Relaxed structures: Fm-3m Pt(111) on Cmcm MgTi2O5(001)

8 cells of Pt(111) on 3 of MgTi2O5(001), with [12-3] along [310]; the film is strained by +0.7% and +0.6% in the plane and −0.7% along its normal. The learned potential PET-MAD placed the film on the substrate, for up to three pairs of terminations. DFT then relaxed up to 6 Å on each side of the interface, with the rest of the substrate held and the rest of the film rigid, and the same atoms of each slab alone.

The interface (Mg12O60Pt48Ti24), relaxed in r2SCAN+rVV10:
144
Lattice="5.5974 4.8526 0 -5.5974 4.8526 0 0 0 44.8" pbc="T T F"
O -1.865 2.626 6.509
O 1.867 2.626 6.509
O 0.001 7.479 6.509
Mg 0 2.023 6.634
Mg -1.866 6.875 6.634
Mg 1.865 6.875 6.634
O -0.001 0.435 7.726
O -1.867 5.288 7.726
O 1.864 5.288 7.726
Ti -1.867 3.538 8.204
Ti 1.865 3.538 8.204
Ti -0.001 8.39 8.204
O -0.002 3.073 8.36
O -1.867 7.925 8.36
O 1.864 7.925 8.36
O -1.867 1.778 9.537
O 1.865 1.778 9.537
O -0.001 6.631 9.537
Ti 0.002 1.262 9.603
Ti -1.864 6.115 9.603
Ti 1.868 6.115 9.603
O -1.865 4.399 10.048
O 1.866 4.399 10.048
O 0 9.252 10.048
O 0 2.116 11.408
Mg -1.866 2.945 11.408
Mg 1.866 2.945 11.408
O -1.866 6.968 11.408
O 1.866 6.968 11.408
Mg 0 7.798 11.408
O -1.866 4.396 12.768
O 1.866 4.396 12.768
O 0 9.249 12.768
Ti 0 1.293 13.234
Ti -1.866 6.145 13.234
Ti 1.866 6.145 13.234
O -1.866 1.808 13.278
O 1.866 1.808 13.278
O 0 6.661 13.278
O 0 3.044 14.523
O -1.866 7.897 14.523
O 1.866 7.897 14.523
Ti -1.866 3.56 14.567
Ti 1.866 3.56 14.567
Ti 0 8.412 14.567
O 0 0.456 15.033
O -1.866 5.309 15.033
O 1.866 5.309 15.033
Mg 0 1.907 16.393
O -1.866 2.737 16.393
O 1.866 2.737 16.393
Mg -1.866 6.76 16.393
Mg 1.866 6.76 16.393
O 0 7.589 16.393
O 0 0.456 17.752
O -1.866 5.309 17.752
O 1.866 5.309 17.752
Ti -1.866 3.56 18.218
Ti 1.866 3.56 18.218
Ti 0 8.412 18.218
O 0 3.044 18.262
O -1.866 7.897 18.262
O 1.866 7.897 18.262
O -1.866 1.808 19.507
O 1.866 1.808 19.507
O 0 6.661 19.507
Ti 0 1.293 19.551
Ti -1.866 6.145 19.551
Ti 1.866 6.145 19.551
O -1.866 4.396 20.017
O 1.866 4.396 20.017
O 0 9.249 20.017
O 0.006 2.103 21.388
Mg -1.858 2.947 21.373
Mg 1.868 2.93 21.367
O -1.869 6.955 21.388
O 1.866 6.962 21.368
Mg -0.007 7.8 21.374
O -1.898 4.406 22.741
O 1.866 4.389 22.74
O 0.034 9.259 22.741
Ti -0.006 1.28 23.24
O -1.858 1.827 23.218
Ti -1.855 6.13 23.242
Ti 1.868 6.199 23.202
O -0.005 6.681 23.22
O 1.869 1.772 23.285
O 1.868 7.941 24.304
Ti 1.867 3.53 24.443
O 0.03 2.995 24.521
Ti -1.86 3.487 24.505
O -1.892 7.848 24.533
Ti 0 8.341 24.504
O 1.873 5.319 24.936
O -0.269 0.411 24.978
O -1.586 5.262 24.979
Pt 0.497 2.99 26.946
Pt 3.271 2.989 26.945
Pt 1.883 5.455 26.948
Pt -2.321 2.983 26.985
Pt -0.931 5.447 26.964
Pt 4.695 5.45 26.963
Pt 0.487 7.836 26.985
Pt -3.716 5.378 27.125
Pt 1.881 3.656 29.214
Pt 0.467 6.078 29.196
Pt 3.296 6.078 29.195
Pt 0.476 1.264 29.317
Pt -3.715 3.673 29.306
Pt -0.925 3.685 29.267
Pt -2.31 6.117 29.318
Pt -0.909 8.537 29.265
Pt -0.94 2.025 31.487
Pt 1.881 2.038 31.521
Pt 0.491 4.447 31.472
Pt 3.272 4.447 31.47
Pt -5.12 4.453 31.518
Pt -2.312 4.454 31.519
Pt -0.894 6.878 31.488
Pt 1.882 6.857 31.451
Pt -2.316 2.838 33.711
Pt 0.482 2.838 33.711
Pt -3.716 5.264 33.711
Pt -0.917 5.264 33.711
Pt 1.882 5.264 33.711
Pt 4.681 5.264 33.711
Pt -2.316 7.69 33.711
Pt 0.482 7.69 33.711
Pt 0.485 1.22 35.943
Pt -3.713 3.647 35.943
Pt -0.914 3.647 35.943
Pt 1.885 3.647 35.943
Pt -2.313 6.073 35.943
Pt 0.485 6.073 35.943
Pt 3.284 6.073 35.943
Pt -0.914 8.499 35.943
Pt -0.911 2.032 38.215
Pt 1.887 2.032 38.215
Pt -5.109 4.458 38.215
Pt -2.311 4.458 38.215
Pt 0.488 4.458 38.215
Pt 3.287 4.458 38.215
Pt -0.911 6.884 38.215
Pt 1.887 6.884 38.215

The strained slab of Fm-3m Pt(111) alone (Pt48), relaxed in r2SCAN+rVV10:
48
Lattice="5.5974 4.8526 0 -5.5974 4.8526 0 0 0 25.6" pbc="T T F"
Pt -2.299 2.853 7.227
Pt 0.499 2.853 7.227
Pt -3.699 5.279 7.227
Pt -0.9 5.279 7.227
Pt 1.899 5.279 7.227
Pt 4.697 5.279 7.227
Pt -2.299 7.705 7.227
Pt 0.499 7.705 7.227
Pt 0.498 1.219 9.484
Pt -3.7 3.645 9.484
Pt -0.901 3.645 9.484
Pt 1.898 3.645 9.484
Pt -2.3 6.071 9.484
Pt 0.498 6.071 9.484
Pt 3.297 6.071 9.484
Pt -0.901 8.498 9.484
Pt -0.901 2.025 11.698
Pt 1.897 2.025 11.698
Pt -5.099 4.452 11.698
Pt -2.301 4.452 11.698
Pt 0.498 4.452 11.698
Pt 3.297 4.452 11.698
Pt -0.901 6.878 11.698
Pt 1.897 6.878 11.698
Pt -2.3 2.845 13.915
Pt 0.498 2.845 13.915
Pt -3.7 5.271 13.915
Pt -0.901 5.271 13.915
Pt 1.898 5.271 13.915
Pt 4.697 5.271 13.915
Pt -2.3 7.698 13.915
Pt 0.498 7.698 13.915
Pt 0.501 1.228 16.147
Pt -3.697 3.654 16.147
Pt -0.898 3.654 16.147
Pt 1.901 3.654 16.147
Pt -2.297 6.08 16.147
Pt 0.501 6.08 16.147
Pt 3.3 6.08 16.147
Pt -0.898 8.506 16.147
Pt -0.895 2.039 18.419
Pt 1.903 2.039 18.419
Pt -5.093 4.465 18.419
Pt -2.295 4.465 18.419
Pt 0.504 4.465 18.419
Pt 3.303 4.465 18.419
Pt -0.895 6.891 18.419
Pt 1.903 6.891 18.419

The interface (Mg12O60Pt48Ti24), relaxed in r2SCAN+rVV10:
144
Lattice="5.5974 4.8526 0 -5.5974 4.8526 0 0 0 46.08" pbc="T T F"
O -1.867 4.427 7.004
O 1.865 4.427 7.004
O -0.001 9.279 7.004
O -1.866 1.772 7.483
O 1.866 1.772 7.483
O 0 6.624 7.483
Ti -0.002 1.22 7.653
Ti -1.868 6.073 7.653
Ti 1.864 6.073 7.653
O 0 3.031 8.743
Ti -1.867 3.481 8.666
Ti 1.864 3.481 8.666
O -1.866 7.883 8.743
O 1.866 7.883 8.743
Ti -0.001 8.333 8.666
O -0.001 0.427 9.291
O -1.867 5.279 9.291
O 1.865 5.279 9.291
Mg 0 1.929 10.649
O -1.866 2.743 10.597
O 1.866 2.743 10.597
Mg -1.866 6.781 10.649
Mg 1.865 6.782 10.649
O 0 7.596 10.597
O 0 0.456 11.973
O -1.866 5.309 11.973
O 1.866 5.309 11.973
Ti -1.866 3.56 12.439
Ti 1.866 3.56 12.439
Ti 0 8.412 12.439
O 0 3.044 12.483
O -1.866 7.897 12.483
O 1.866 7.897 12.483
O -1.866 1.808 13.728
O 1.866 1.808 13.728
O 0 6.661 13.728
Ti 0 1.293 13.772
Ti -1.866 6.145 13.772
Ti 1.866 6.145 13.772
O -1.866 4.396 14.238
O 1.866 4.396 14.238
O 0 9.249 14.238
O 0 2.116 15.598
Mg -1.866 2.945 15.598
Mg 1.866 2.945 15.598
O -1.866 6.968 15.598
O 1.866 6.968 15.598
Mg 0 7.798 15.598
O -1.866 4.396 16.958
O 1.866 4.396 16.958
O 0 9.249 16.958
Ti 0 1.293 17.424
Ti -1.866 6.145 17.424
Ti 1.866 6.145 17.424
O -1.866 1.808 17.468
O 1.866 1.808 17.468
O 0 6.661 17.468
O 0 3.044 18.713
O -1.866 7.897 18.713
O 1.866 7.897 18.713
Ti -1.866 3.56 18.757
Ti 1.866 3.56 18.757
Ti 0 8.412 18.757
O 0 0.456 19.223
O -1.866 5.309 19.223
O 1.866 5.309 19.223
Mg -0.01 1.904 20.595
O -1.866 2.745 20.575
O 1.862 2.744 20.588
Mg -1.866 6.763 20.586
Mg 1.875 6.757 20.595
O 0.003 7.597 20.587
O -1.866 5.307 21.923
O -0.031 0.445 21.964
O 1.897 5.297 21.964
O -0.007 3.066 22.447
Ti 1.856 3.549 22.406
Ti -1.866 3.602 22.395
O 1.873 7.918 22.447
Ti 0.01 8.402 22.406
O -1.866 7.901 22.462
O -1.866 1.806 23.681
O 1.828 1.811 23.664
O 0.038 6.664 23.663
Ti -0.012 1.278 23.752
Ti 1.877 6.13 23.751
Ti -1.865 6.2 23.779
O -1.865 4.431 24.228
O 1.832 4.402 24.251
O 0.035 9.254 24.25
Mg -1.867 2.934 25.44
O -1.865 7.105 25.382
Mg 1.847 2.9 25.486
Mg 0.02 7.753 25.485
O -0.033 2.116 25.569
O 1.898 6.968 25.569
Pt -0.423 1.877 27.665
Pt 2.277 6.729 27.664
Pt 3.724 4.288 27.826
Pt -4.674 4.316 27.857
Pt -1.873 4.327 27.858
Pt 0.928 4.317 27.857
Pt -3.244 6.715 27.946
Pt -0.503 6.716 27.944
Pt -1.875 2.632 29.967
Pt 0.909 2.686 30.107
Pt -3.263 5.094 30.143
Pt -0.486 5.095 30.143
Pt 2.317 5.125 30.057
Pt 5.129 5.126 30.057
Pt 0.939 7.538 30.106
Pt -1.874 7.564 30.183
Pt 0.92 1.069 32.323
Pt -3.257 3.478 32.309
Pt -0.494 3.478 32.309
Pt 2.308 3.513 32.341
Pt 0.926 5.921 32.323
Pt 3.722 5.925 32.278
Pt -0.462 8.366 32.341
Pt -1.875 5.928 32.352
Pt -0.476 1.886 34.542
Pt -4.674 4.312 34.542
Pt -1.875 4.312 34.542
Pt 0.923 4.312 34.542
Pt 3.722 4.312 34.542
Pt -3.275 6.738 34.542
Pt -0.476 6.738 34.542
Pt 2.323 6.738 34.542
Pt -1.872 2.695 36.774
Pt 0.926 2.695 36.774
Pt -3.272 5.121 36.774
Pt -0.473 5.121 36.774
Pt 2.326 5.121 36.774
Pt 5.124 5.121 36.774
Pt -1.872 7.547 36.774
Pt 0.926 7.547 36.774
Pt 0.929 1.08 39.046
Pt -3.269 3.506 39.046
Pt -0.471 3.506 39.046
Pt 2.328 3.506 39.046
Pt -1.87 5.932 39.046
Pt 0.929 5.932 39.046
Pt 3.728 5.932 39.046
Pt -0.471 8.358 39.046
